Relaxed surfaces of Ag2Ge2Sb2SSe5 (Pc)

Miller indices refer to the conventional cell with roughly a = 6.9 Å, b = 11.8 Å, c = 8.5 Å, beta = 118.8°. A slab's termination, or an adsorbate's site, needn't be the most stable one. Unless it was free, the lattice is the bulk crystal's, which may come from another functional.

A (010) slab (4 Ag, 4 Ge, 2 S, 4 Sb and 10 Se atoms), relaxed in r2SCAN:
24
Lattice="6.8361 0 0 2.7658 7.449 0 0 0 25.9776" pbc="T T F"
Ge 1.641 2.582 7.452
S 3.455 4.095 7.639
Se 2.41 0.337 8.549
Sb 4.865 2.643 9.092
Se 7.164 3.947 9.105
Ag 3.035 6.128 9.153
Sb 6.101 6.64 10.712
Se 5.778 0.173 10.907
Se 3.882 3.92 11.172
Ag 1.341 2.993 11.369
Se 2.1 0.605 12.606
Ge 2.898 6.405 12.849
Ge 4.933 2.681 13.129
Se 6.901 4.33 13.372
Ag 6.142 6.718 14.608
Se 5.917 0.196 14.805
Se 3.743 3.897 15.07
Sb 1.3 2.916 15.266
Ag 5.07 2.403 16.825
Se 2.363 0.222 16.872
Sb 2.83 6.367 16.885
Se 7.211 4.062 17.429
S 5.49 0.371 18.338
Ge 6.442 6.307 18.526

A (010) slab (4 Ag, 4 Ge, 2 S, 4 Sb and 10 Se atoms), relaxed in r2SCAN:
24
Lattice="6.8361 0 0 2.7658 7.449 0 0 0 26.0195" pbc="T T F"
Ge 4.97 2.549 7.541
Se 6.892 4.165 7.545
Se 5.825 0.35 8.631
Sb 1.476 2.636 9.145
Ag 6.416 6.173 9.212
Se 3.784 3.91 9.272
Sb 2.654 6.667 10.807
Se 2.34 0.203 10.969
Se 7.298 3.916 11.209
Ag 4.79 2.908 11.551
S 5.511 0.538 12.609
Ge 6.381 6.446 12.868
Ge 1.58 2.721 13.151
S 3.476 4.262 13.411
Ag 2.755 6.633 14.468
Se 2.497 0.192 14.81
Se 7.141 3.927 15.05
Sb 4.689 2.943 15.213
Se 5.819 0.186 16.747
Ag 1.615 2.449 16.807
Sb 6.277 6.361 16.875
Se 3.79 4.074 17.389
Se 2.091 0.44 18.475
Ge 2.935 6.274 18.478

A (001) slab (16 Ag, 16 Ge, 8 S, 16 Sb and 40 Se atoms), relaxed in r2SCAN with the first 36 atoms held:
96
Lattice="11.8466 0 0 0 13.6721 0 0 0 29.2979" pbc="T T F"
Ge 11.733 1.914 13.104
Sb 3.863 2.021 13.118
Ge 5.789 5.281 13.128
Sb 9.734 5.411 13.086
Ge 11.733 8.75 13.104
Sb 3.863 8.858 13.118
Ge 5.789 12.117 13.128
Sb 9.734 12.247 13.086
Ag 7.516 1.997 13.202
Ag 1.714 5.432 13.236
Ag 7.516 8.833 13.202
Ag 1.714 12.269 13.236
Se 9.767 3.062 14.292
Se 3.893 6.505 14.35
Se 9.767 9.898 14.292
Se 3.893 13.341 14.35
Se 1.82 2.994 14.447
Se 7.704 6.403 14.436
Se 1.82 9.83 14.447
Se 7.704 13.239 14.436
S 5.531 3.31 14.551
Se 11.485 6.711 14.649
S 5.531 10.146 14.551
Se 11.485 13.547 14.649
Sb 2.112 0.61 16.811
Ge 0.114 3.949 16.829
Sb 7.984 4.057 16.842
Sb 2.112 7.446 16.811
Ge 0.114 10.785 16.829
Sb 7.984 10.893 16.842
Ge 6.058 0.48 16.853
Ag 4.33 4.032 16.926
Ge 6.058 7.316 16.853
Ag 4.33 10.868 16.926
Ag 10.133 0.632 16.961
Ag 10.133 7.468 16.961
Se 11.558 2.904 7.509
Ge 11.81 0.623 8.504
Sb 1.976 3.739 8.836
Ge 6.142 10.206 9.085
Sb 8.045 0.303 9.186
Ge 6.008 3.42 9.249
Ge 0.217 6.827 9.158
Sb 8.061 7.045 9.202
Sb 2.124 10.476 9.184
Ag 10.046 3.67 9.499
Se 1.961 1.387 9.91
Ag 4.299 0.246 10.237
Se 7.921 11.579 10.243
Se 2.073 8.108 10.321
Ag 10.344 10.494 10.331
Se 7.906 4.755 10.401
Ag 4.461 6.902 10.384
Se 4.291 11.278 10.43
Se 10.112 1.041 10.489
Se 10.147 7.887 10.522
Se 4.19 4.339 10.624
S 6.471 1.497 10.722
S 6.525 8.369 10.676
Se 0.554 4.921 10.753
Se 0.663 11.833 10.754
Se 2.069 5.108 17.975
Se 2.028 11.943 18.008
Se 4.149 1.602 18.135
Se 7.932 1.719 18.058
S 6.219 5.328 18.114
Se 4.179 8.416 18.145
Se 10.034 11.882 18.112
Se 10.038 5.02 18.18
Se 8.042 8.588 18.185
S 6.261 12.128 18.161
Se 0.32 1.869 18.288
Se 0.409 8.765 18.386
Ag 2.144 9.198 20.501
Sb 9.571 9.388 20.549
Ge 11.789 6 20.61
Ge 5.67 9.351 20.62
Sb 3.938 12.879 20.631
Ge 5.778 2.576 20.749
Sb 9.828 2.672 20.738
Sb 3.895 5.946 20.802
Ge 11.83 12.688 20.869
Ag 7.694 12.903 21.401
Ag 1.891 2.807 21.63
Ag 7.583 5.936 21.595
Se 1.83 0.17 21.919
Se 10.047 0.306 21.944
Se 9.886 7.228 21.857
Se 7.653 10.312 21.937
Se 3.861 10.6 21.921
S 5.597 0.48 21.966
Se 1.821 7.005 21.999
S 5.572 7.376 21.963
Se 7.761 3.401 22.136
Se 11.518 4.021 22.181
Se 4.165 3.829 22.305

A (101) slab (12 Ag, 12 Ge, 6 S, 12 Sb and 30 Se atoms), relaxed in r2SCAN with the first 24 atoms held:
72
Lattice="11.8466 0 0 0 13.2073 0 0 0 24.5982" pbc="T T F"
Sb 3.863 6.239 11.065
Ag 7.516 6.212 11.149
Ge 11.733 6.336 11.115
Sb 2.112 12.884 11.056
Ag 10.133 12.782 11.167
Ge 6.058 12.968 11.164
Se 9.767 4.718 11.448
S 5.531 4.366 11.523
Se 7.954 11.268 11.482
Se 1.82 4.687 11.615
Se 0.362 10.93 11.613
Se 4.143 11.304 11.611
Sb 7.984 2.458 12.993
Ge 0.114 2.554 13.043
Sb 9.734 9.103 12.983
Ag 4.33 2.431 13.076
Ag 1.714 9.001 13.095
Ge 5.789 9.187 13.092
Se 2.079 0.936 13.376
Se 3.893 7.487 13.409
S 6.316 0.585 13.45
Se 10.026 0.906 13.543
Se 11.485 7.149 13.541
Se 7.704 7.523 13.538
Sb 2.242 7.181 7.337
Sb 3.858 0.474 7.4
Se 0.644 5.185 7.533
Ge 11.588 0.555 7.621
Ge 6.296 7.226 7.667
Se 7.94 5.37 7.769
S 5.369 11.845 7.812
Se 9.937 11.936 7.82
Se 4.301 5.687 7.866
Se 1.762 12.221 7.877
Ag 10.3 6.419 8.077
Ag 7.579 12.97 8.139
Sb 9.665 3.452 9.113
Ag 1.693 3.405 9.196
Ge 5.791 3.537 9.237
Sb 8.003 9.944 9.161
Ag 4.235 10.001 9.196
Ge 0.078 10.143 9.16
Se 2.113 8.438 9.637
Se 3.835 1.852 9.664
Se 10.063 8.454 9.741
Se 7.691 1.869 9.777
Se 11.524 1.54 10.028
S 6.32 8.132 9.962
Ag 7.506 11.723 14.715
Ge 0.042 11.92 14.739
Sb 2.11 5.251 14.801
Ge 5.927 5.3 14.757
Sb 3.933 11.901 14.781
Ag 10.08 4.958 14.988
Se 9.807 10.404 15.21
Se 7.806 3.615 15.328
S 5.52 10.034 15.339
Se 0.383 3.376 15.485
Se 4.107 3.716 15.484
Se 1.926 10.374 15.476
Ge 11.812 8.028 16.201
Ag 4.022 7.872 16.3
Sb 7.888 8.018 16.345
Ag 1.935 1.234 16.378
Sb 9.801 1.371 16.401
S 6.115 6.423 16.861
Se 11.65 12.921 17.045
Ge 5.976 1.581 17.147
Se 1.834 6.605 17.061
Se 9.923 6.614 17.111
Se 7.773 13.095 17.069
Se 4.111 13.202 17.147

A (100) slab (16 Ag, 16 Ge, 8 S, 16 Sb and 40 Se atoms), relaxed in r2SCAN with the first 24 atoms held:
96
Lattice="11.8466 0 0 0 16.9769 0 0 0 26.4239" pbc="T T F"
S 5.531 2.315 12.694
S 6.316 6.56 12.694
S 5.531 10.804 12.694
S 6.316 15.048 12.694
Se 9.767 2.662 12.787
Se 2.079 6.906 12.787
Se 9.767 11.151 12.787
Se 2.079 15.395 12.787
Se 1.82 2.559 12.922
Se 10.026 6.803 12.922
Se 1.82 11.048 12.922
Se 10.026 15.292 12.922
Sb 3.863 4.192 13.137
Sb 7.984 8.436 13.137
Sb 3.863 12.68 13.137
Sb 7.984 16.924 13.137
Ge 0.114 0.011 13.225
Ag 7.516 4.13 13.199
Ge 11.733 4.255 13.225
Ag 4.33 8.374 13.199
Ge 0.114 8.499 13.225
Ag 7.516 12.618 13.199
Ge 11.733 12.743 13.225
Ag 4.33 16.862 13.199
Se 8.628 4.784 8.343
Ag 7.704 7.024 8.922
Ag 6.389 4.262 9.325
Se 7.995 13.241 9.643
Se 4.231 0.273 9.734
Se 3.934 8.937 9.941
Sb 9.539 11.202 10.142
Ge 5.869 1.94 10.248
Sb 9.914 2.198 10.219
Sb 1.57 6.762 10.248
Se 7.757 9.27 10.181
Ge 5.621 10.721 10.215
Se 4.084 13.249 10.22
Sb 2.07 14.938 10.226
Se 7.94 0.418 10.255
Se 4.007 4.94 10.292
Ge 5.494 6.887 10.334
Ag 1.759 10.533 10.278
Ag 10.016 14.776 10.267
Ge 6.054 14.931 10.263
Ag 2.195 1.601 10.514
Ag 9.609 5.753 10.533
Se 0.286 13.027 10.521
Se 11.7 0.281 10.567
Se 11.67 8.764 10.644
Se 0.182 4.566 10.674
Se 7.967 8.272 15.863
Se 3.859 12.394 15.941
Se 3.89 4.003 15.962
Se 7.907 16.63 15.973
Se 7.789 3.991 16.219
Ge 5.77 5.704 16.198
Se 4.071 8.255 16.157
Ge 6.081 9.961 16.242
Se 4.037 16.761 16.235
Ge 6.126 1.47 16.275
Sb 2.04 10.159 16.268
Se 11.53 12.101 16.29
Se 7.762 12.503 16.252
Ge 5.728 14.187 16.301
Sb 1.991 1.556 16.382
Se 11.53 3.666 16.44
Ag 1.785 5.492 16.387
Sb 9.907 5.843 16.359
Se 0.284 7.837 16.356
Ag 10.088 9.731 16.351
Ag 1.789 13.938 16.395
Sb 9.778 14.342 16.374
Se 0.302 16.387 16.389
Ag 10 1.145 16.505
S 6.167 1.701 18.643
Ag 4.202 3.348 18.628
S 5.594 5.844 18.605
S 6.368 9.865 18.617
S 5.705 14.377 18.604
Ag 7.652 7.613 18.663
Sb 3.942 7.711 18.847
Se 1.92 10.22 18.833
Ge 11.746 12.063 18.845
Sb 7.903 3.473 18.894
Se 9.791 6.114 18.916
Ge 0.185 7.946 18.882
Sb 7.851 11.831 18.905
Se 9.951 14.484 18.918
Sb 4.027 16.099 18.89
Ge 0.102 16.175 18.948
Se 1.96 1.904 18.952
Ge 11.74 3.564 18.974
Se 1.98 6.121 19.143
Se 9.896 10.323 19.118
Se 2.009 14.502 19.094
Se 9.87 1.838 19.151
